Relaxed structures: R-3m BaSiF6(11-20) on R-3m Bi2Se3(0001)

3 cells of BaSiF6(11-20) on 6 of Bi2Se3(0001), with [0001] along [10-10]; the film is strained by +3.5% and +0.7% in the plane and −0.8% along its normal. The learned potential PET-MAD placed the film on the substrate, for up to three pairs of terminations. DFT then relaxed up to 6 Å on each side of the interface, with the rest of the substrate held and the rest of the film rigid, and the same atoms of each slab alone.

The interface (18 Ba, 36 Bi, 108 F, 54 Se and 18 Si atoms), relaxed in r2SCAN+rVV10:
234
Lattice="0 7.1838 0 -12.4427 0 0 0 0 64" pbc="T T F"
Se -12.434 0.007 7.417
Se -8.287 0.007 7.417
Se -4.139 0.007 7.417
Se -10.361 3.599 7.417
Se -6.213 3.599 7.417
Se -2.066 3.599 7.417
Bi -10.363 1.204 8.956
Bi -6.215 1.204 8.956
Bi -2.067 1.204 8.956
Bi -12.436 4.795 8.956
Bi -8.289 4.795 8.956
Bi -4.141 4.795 8.956
Se -12.438 2.398 10.892
Se -8.29 2.398 10.892
Se -4.143 2.398 10.892
Se -10.364 5.99 10.892
Se -6.216 5.99 10.892
Se -2.069 5.99 10.892
Bi -8.295 0 12.811
Bi -4.148 0 12.811
Bi 0 0 12.811
Bi -10.369 3.592 12.811
Bi -6.221 3.592 12.811
Bi -2.074 3.592 12.811
Se -10.369 1.197 14.37
Se -6.221 1.197 14.37
Se -2.074 1.197 14.37
Se -8.295 4.789 14.37
Se -4.148 4.789 14.37
Se 0 4.789 14.37
Se -8.295 2.395 17.117
Se -4.148 2.395 17.117
Se 0 2.395 17.117
Se -10.369 5.986 17.117
Se -6.221 5.986 17.117
Se -2.074 5.986 17.117
Bi -8.295 0 18.675
Bi -4.148 0 18.675
Bi 0 0 18.675
Bi -10.369 3.592 18.675
Bi -6.221 3.592 18.675
Bi -2.074 3.592 18.675
Se -10.369 1.197 20.611
Se -6.221 1.197 20.611
Se -2.074 1.197 20.611
Se -8.295 4.789 20.611
Se -4.148 4.789 20.611
Se 0 4.789 20.611
Bi -8.295 2.395 22.546
Bi -4.148 2.395 22.546
Bi 0 2.395 22.546
Bi -10.369 5.986 22.546
Bi -6.221 5.986 22.546
Bi -2.074 5.986 22.546
Se -8.295 0 24.105
Se -4.148 0 24.105
Se 0 0 24.105
Se -10.369 3.592 24.105
Se -6.221 3.592 24.105
Se -2.074 3.592 24.105
Se -10.369 1.197 26.852
Se -6.221 1.197 26.852
Se -2.074 1.197 26.852
Se -8.295 4.789 26.852
Se -4.148 4.789 26.852
Se 0 4.789 26.852
Bi -8.295 2.395 28.41
Bi -4.148 2.395 28.41
Bi 0 2.395 28.41
Bi -10.369 5.986 28.41
Bi -6.221 5.986 28.41
Bi -2.074 5.986 28.41
Se -8.313 0.002 30.323
Se -6.215 3.608 30.342
Se -2.064 3.595 30.318
Se -4.166 7.165 30.33
Se -10.361 3.563 30.353
Se -12.426 7.181 30.357
Bi -2.071 1.183 32.233
Bi -10.386 1.182 32.318
Bi -6.224 1.196 32.254
Bi -12.434 4.763 32.266
Bi -8.284 4.784 32.261
Bi -4.139 4.789 32.287
Se -0.044 2.35 33.782
Se -8.281 2.43 33.844
Se -4.173 2.35 33.831
Se -6.196 5.996 33.76
Se -2.034 6.002 33.82
Se -10.378 5.936 33.86
F -7.79 0.557 36.44
F -10.789 1.03 36.425
F -2.439 3.366 36.436
F -11.92 3.212 36.531
F -3.742 5.45 36.456
F -6.62 5.574 36.591
F -5.768 0.46 37.629
F -0.383 1.159 37.595
Si -11.358 2.058 37.605
F -9.887 2.938 37.637
F -4.491 3.414 37.6
Si -3.077 4.404 37.574
F -1.656 5.388 37.589
Si -7.227 6.732 37.634
Ba -3.076 0.81 37.684
Ba -7.214 3.139 37.702
Ba -11.367 5.648 37.689
F -8.69 5.838 37.661
F -7.864 0.637 38.799
F -10.752 0.975 38.792
F -2.425 3.391 38.798
F -3.717 5.4 38.816
F -11.945 3.045 38.874
F -6.631 5.765 38.908
F -1.686 0.618 39.997
F -4.456 1.012 39.998
F -5.827 3.011 39.999
F -8.598 3.409 40.006
F -9.992 5.403 40.01
F -0.311 5.802 39.998
F -12.079 0.619 41.18
Ba -9.299 0.81 41.156
F -6.51 1.003 41.181
Si -5.147 2.008 41.192
F -3.781 3.011 41.171
Ba -0.999 3.211 41.152
F -10.655 3.396 41.205
Si -9.296 4.404 41.196
F -7.937 5.411 41.201
Ba -5.147 5.596 41.162
F -2.366 5.798 41.192
Si -1 6.799 41.192
F -1.685 0.614 42.373
F -4.461 1.006 42.369
F -5.833 3.009 42.373
F -8.608 3.401 42.369
F -9.98 5.403 42.373
F -0.313 5.795 42.369
F -7.907 0.616 43.528
F -10.689 0.998 43.533
F -12.054 3.01 43.528
F -2.394 3.393 43.533
F -3.759 5.405 43.528
F -6.542 5.788 43.533
F -5.87 0.636 44.715
Ba -3.077 0.809 44.719
F -0.287 0.991 44.721
Si -11.37 2.008 44.717
F -10.017 3.03 44.715
Ba -7.224 3.204 44.719
F -4.435 3.386 44.721
Si -3.074 4.403 44.717
F -1.722 5.425 44.715
Ba -11.372 5.598 44.719
F -8.582 5.781 44.721
Si -7.222 6.797 44.717
F -7.907 0.614 45.91
F -10.682 1.006 45.906
F -12.054 3.009 45.91
F -2.387 3.401 45.906
F -3.759 5.403 45.91
F -6.535 5.795 45.906
F -1.685 0.616 47.065
F -4.468 0.998 47.07
F -5.833 3.01 47.065
F -8.615 3.393 47.07
F -9.98 5.405 47.065
F -0.32 5.788 47.07
F -12.091 0.636 48.252
Ba -9.298 0.809 48.256
F -6.509 0.991 48.258
Si -5.148 2.008 48.255
F -3.796 3.03 48.252
Ba -1.003 3.204 48.256
F -10.656 3.386 48.258
Si -9.296 4.403 48.255
F -7.943 5.425 48.252
Ba -5.15 5.598 48.256
F -2.361 5.781 48.258
Si -1.001 6.797 48.255
F -1.685 0.614 49.448
F -4.461 1.006 49.444
F -5.833 3.009 49.448
F -8.608 3.401 49.444
F -9.98 5.403 49.448
F -0.313 5.795 49.444
F -7.907 0.616 50.603
F -10.689 0.998 50.607
F -12.054 3.01 50.603
F -2.394 3.393 50.607
F -3.759 5.405 50.603
F -6.542 5.788 50.607
F -5.857 0.611 51.792
Ba -3.076 0.807 51.84
F -0.298 1.01 51.797
Si -11.371 2.007 51.782
F -10.005 3.006 51.792
Ba -7.224 3.202 51.84
F -4.445 3.404 51.797
Si -3.076 4.401 51.782
F -1.71 5.4 51.792
Ba -11.371 5.596 51.84
F -8.593 5.799 51.797
Si -7.224 6.796 51.782
F -7.908 0.619 52.974
F -10.688 1.006 52.979
F -12.055 3.014 52.974
F -2.392 3.4 52.979
F -3.76 5.408 52.974
F -6.54 5.795 52.979
F -1.619 0.633 54.197
F -4.54 0.962 54.198
F -5.767 3.028 54.197
F -8.687 3.357 54.198
F -9.915 5.422 54.197
F -0.392 5.751 54.198
Ba -9.298 0.795 55.275
Ba -1.003 3.189 55.275
Ba -5.15 5.584 55.275
F -11.984 0.512 55.401
F -6.616 1.086 55.407
Si -5.152 1.995 55.435
F -3.689 2.907 55.401
F -10.764 3.48 55.407
Si -9.299 4.39 55.435
F -7.836 5.301 55.401
F -2.469 5.875 55.407
Si -1.004 6.785 55.435
F -1.583 0.686 56.558
F -4.569 0.914 56.559
F -5.731 3.08 56.558
F -8.717 3.309 56.559
F -9.878 5.475 56.558
F -0.421 5.704 56.559

The strained slab of R-3m BaSiF6(11-20) alone (18 Ba, 108 F and 18 Si atoms), relaxed in r2SCAN+rVV10:
144
Lattice="0 7.1838 0 -12.4427 0 0 0 0 33.6" pbc="T T F"
F -7.808 0.711 6.772
F -10.792 0.929 6.766
F -11.95 3.107 6.77
F -2.487 3.324 6.767
F -3.659 5.501 6.773
F -6.638 5.721 6.772
F -5.757 0.525 7.922
F -0.391 1.113 7.92
Si -11.369 2.017 7.884
F -9.907 2.925 7.917
F -4.541 3.511 7.928
Si -3.073 4.411 7.885
F -1.609 5.316 7.918
F -8.688 5.903 7.918
Si -7.224 6.808 7.887
Ba -3.074 0.821 8.03
Ba -7.223 3.216 8.03
Ba -11.369 5.61 8.029
F -7.837 0.653 9.13
F -10.757 0.992 9.13
F -11.978 3.044 9.131
F -2.452 3.385 9.125
F -3.696 5.438 9.124
F -6.595 5.781 9.121
F -1.692 0.626 10.32
F -4.463 1.021 10.313
F -5.842 3.019 10.318
F -8.61 3.414 10.314
F -9.992 5.414 10.32
F -0.313 5.811 10.312
F -12.08 0.629 11.497
Ba -9.298 0.822 11.461
F -6.515 1.019 11.5
Si -5.149 2.02 11.508
F -3.783 3.023 11.502
Ba -1.001 3.218 11.461
F -10.661 3.415 11.5
Si -9.295 4.415 11.508
F -7.93 5.419 11.504
Ba -5.15 5.611 11.461
F -2.368 5.809 11.505
Si -1 6.808 11.508
F -1.684 0.626 12.686
F -4.459 1.018 12.682
F -5.831 3.02 12.686
F -8.607 3.412 12.682
F -9.979 5.415 12.686
F -0.312 5.807 12.682
F -7.905 0.627 13.841
F -10.688 1.01 13.846
F -12.053 3.022 13.841
F -2.393 3.405 13.846
F -3.758 5.417 13.841
F -6.54 5.799 13.846
F -5.868 0.648 15.028
Ba -3.075 0.821 15.032
F -0.286 1.003 15.034
Si -11.368 2.02 15.03
F -10.016 3.042 15.028
Ba -7.223 3.215 15.032
F -4.433 3.398 15.034
Si -3.073 4.415 15.03
F -1.72 5.437 15.028
Ba -11.37 5.61 15.032
F -8.581 5.793 15.034
Si -7.221 6.809 15.03
F -7.905 0.626 16.224
F -10.681 1.018 16.219
F -12.053 3.02 16.224
F -2.385 3.412 16.219
F -3.758 5.415 16.224
F -6.533 5.807 16.219
F -1.684 0.627 17.378
F -4.466 1.01 17.383
F -5.832 3.022 17.378
F -8.614 3.405 17.383
F -9.979 5.417 17.378
F -0.319 5.799 17.383
F -12.089 0.648 18.565
Ba -9.297 0.821 18.57
F -6.507 1.003 18.572
Si -5.147 2.02 18.568
F -3.794 3.042 18.565
Ba -1.002 3.215 18.57
F -10.655 3.398 18.572
Si -9.294 4.415 18.568
F -7.942 5.437 18.565
Ba -5.149 5.61 18.57
F -2.36 5.793 18.572
Si -0.999 6.809 18.568
F -1.684 0.626 19.761
F -4.459 1.018 19.757
F -5.831 3.02 19.761
F -8.607 3.412 19.757
F -9.979 5.415 19.761
F -0.312 5.807 19.757
F -7.905 0.627 20.916
F -10.688 1.01 20.921
F -12.053 3.022 20.916
F -2.393 3.405 20.921
F -3.758 5.417 20.916
F -6.54 5.799 20.921
F -5.856 0.623 22.105
F -0.296 1.021 22.11
Si -11.37 2.019 22.095
F -10.003 3.018 22.105
F -4.444 3.416 22.11
Si -3.075 4.413 22.095
F -1.708 5.412 22.105
F -8.591 5.811 22.11
Si -7.222 6.808 22.095
Ba -3.075 0.819 22.153
Ba -7.223 3.213 22.153
Ba -11.37 5.608 22.153
F -7.906 0.631 23.288
F -10.686 1.018 23.292
F -12.054 3.026 23.288
F -2.391 3.412 23.292
F -3.759 5.42 23.288
F -6.538 5.807 23.292
F -1.618 0.645 24.51
F -4.538 0.974 24.511
F -5.766 3.039 24.51
F -8.686 3.368 24.511
F -9.913 5.434 24.51
F -0.391 5.763 24.511
Ba -9.296 0.807 25.588
Ba -1.001 3.201 25.588
Ba -5.149 5.596 25.588
F -11.982 0.524 25.715
F -6.615 1.098 25.721
Si -5.15 2.007 25.748
F -3.687 2.918 25.715
F -10.762 3.492 25.721
Si -9.298 4.402 25.748
F -7.835 5.313 25.715
F -2.467 5.887 25.721
Si -1.003 6.797 25.748
F -1.582 0.698 26.871
F -4.568 0.926 26.872
F -5.729 3.092 26.871
F -8.715 3.321 26.872
F -9.877 5.487 26.871
F -0.42 5.715 26.872
